Relaxed structures: Pd(111) on La2O3(0001) (A-type sesquioxide structure)

The metal film is strained to fit the substrate, and the learned potential PET-MAD placed it. DFT then relaxed the substrate's upper half and the film's two nearest planes, with the rest of the film rigid.

The substrate's slab alone (16 La and 24 O atoms), relaxed in r2SCAN+rVV10:
40
Lattice="7.8573 0 0 -3.9287 6.8046 0 0 0 30.7141" pbc="T T F"
O 0.005 2.272 5.5
O 3.934 2.272 5.5
O -1.959 5.675 5.5
O 1.97 5.675 5.5
La 1.982 1.147 6.103
La 5.91 1.147 6.103
La 0.017 4.549 6.103
La 3.946 4.549 6.103
O 1.945 3.388 7.606
O 5.874 3.388 7.606
O -0.019 6.79 7.606
O 3.91 6.79 7.606
La 0.004 2.271 9.084
La 3.933 2.271 9.084
La -1.96 5.673 9.084
La 1.968 5.673 9.084
O 1.964 1.134 9.743
O 5.893 1.134 9.743
O 0 4.536 9.743
O 3.929 4.536 9.743
O 0.002 2.27 11.55
O 3.93 2.266 11.517
O -1.959 5.674 11.515
O 1.963 5.674 11.515
La 1.976 1.129 12.184
La 5.885 1.13 12.184
La 3.931 4.538 12.178
La 0.002 4.551 12.184
O 0.003 6.802 13.633
O 2 3.425 13.67
O 5.861 3.424 13.67
O 3.933 6.768 13.668
La 0.002 2.269 15.137
La 3.931 2.287 15.167
La -1.976 5.663 15.169
La 1.979 5.662 15.169
O 1.958 1.141 15.751
O 5.904 1.141 15.751
O 0.002 4.525 15.753
O 3.931 4.539 15.828

The substrate's slab alone (16 La and 24 O atoms), relaxed in r2SCAN+rVV10:
40
Lattice="7.8573 0 0 -3.9287 6.8046 0 0 0 30.7141" pbc="T T F"
O 0.005 2.272 5.5
O 3.934 2.272 5.5
O -1.959 5.675 5.5
O 1.97 5.675 5.5
La 1.982 1.147 6.103
La 5.91 1.147 6.103
La 0.017 4.549 6.103
La 3.946 4.549 6.103
O 1.945 3.388 7.606
O 5.874 3.388 7.606
O -0.019 6.79 7.606
O 3.91 6.79 7.606
La 0.004 2.271 9.084
La 3.933 2.271 9.084
La -1.96 5.673 9.084
La 1.968 5.673 9.084
O 1.964 1.134 9.743
O 5.893 1.134 9.743
O 0 4.536 9.743
O 3.929 4.536 9.743
O 0 2.268 11.527
O 3.929 2.268 11.527
O -1.964 5.671 11.527
O 1.964 5.671 11.527
La 1.965 1.132 12.184
La 5.894 1.132 12.184
La 0.001 4.534 12.184
La 3.929 4.534 12.184
O 3.924 0.007 13.666
O 7.852 0.007 13.666
O 1.959 3.409 13.666
O 5.888 3.409 13.666
La -0.002 2.256 15.169
La 3.927 2.256 15.169
La -1.966 5.658 15.169
La 1.963 5.658 15.169
O 1.961 1.128 15.774
O 5.89 1.128 15.774
O -0.003 4.53 15.774
O 3.925 4.53 15.774

The strained film alone (36 Pd atoms), relaxed in r2SCAN+rVV10:
36
Lattice="7.8573 0 0 -3.9287 6.8046 0 0 0 30.7141" pbc="T T F"
Pd 1.255 1.136 17.776
Pd 3.874 1.136 17.776
Pd 6.493 1.136 17.776
Pd -0.055 3.404 17.776
Pd 2.564 3.404 17.776
Pd 5.183 3.404 17.776
Pd -1.364 5.672 17.776
Pd 1.255 5.672 17.776
Pd 3.874 5.672 17.776
Pd -0.049 1.889 20.129
Pd 2.571 1.889 20.129
Pd 5.19 1.889 20.129
Pd -1.358 4.157 20.129
Pd 1.261 4.157 20.129
Pd 3.88 4.157 20.129
Pd -2.668 6.425 20.129
Pd -0.049 6.425 20.129
Pd 2.57 6.425 20.129
Pd -0.047 0.378 22.485
Pd 2.572 0.378 22.485
Pd 5.191 0.378 22.485
Pd -1.357 2.647 22.485
Pd 1.262 2.647 22.485
Pd 3.881 2.647 22.485
Pd -2.666 4.915 22.485
Pd -0.047 4.915 22.485
Pd 2.572 4.915 22.485
Pd 1.262 1.134 24.731
Pd 3.881 1.134 24.731
Pd 6.501 1.134 24.731
Pd -0.047 3.402 24.731
Pd 2.572 3.402 24.731
Pd 5.191 3.402 24.731
Pd -1.357 5.671 24.731
Pd 1.262 5.671 24.731
Pd 3.881 5.671 24.731
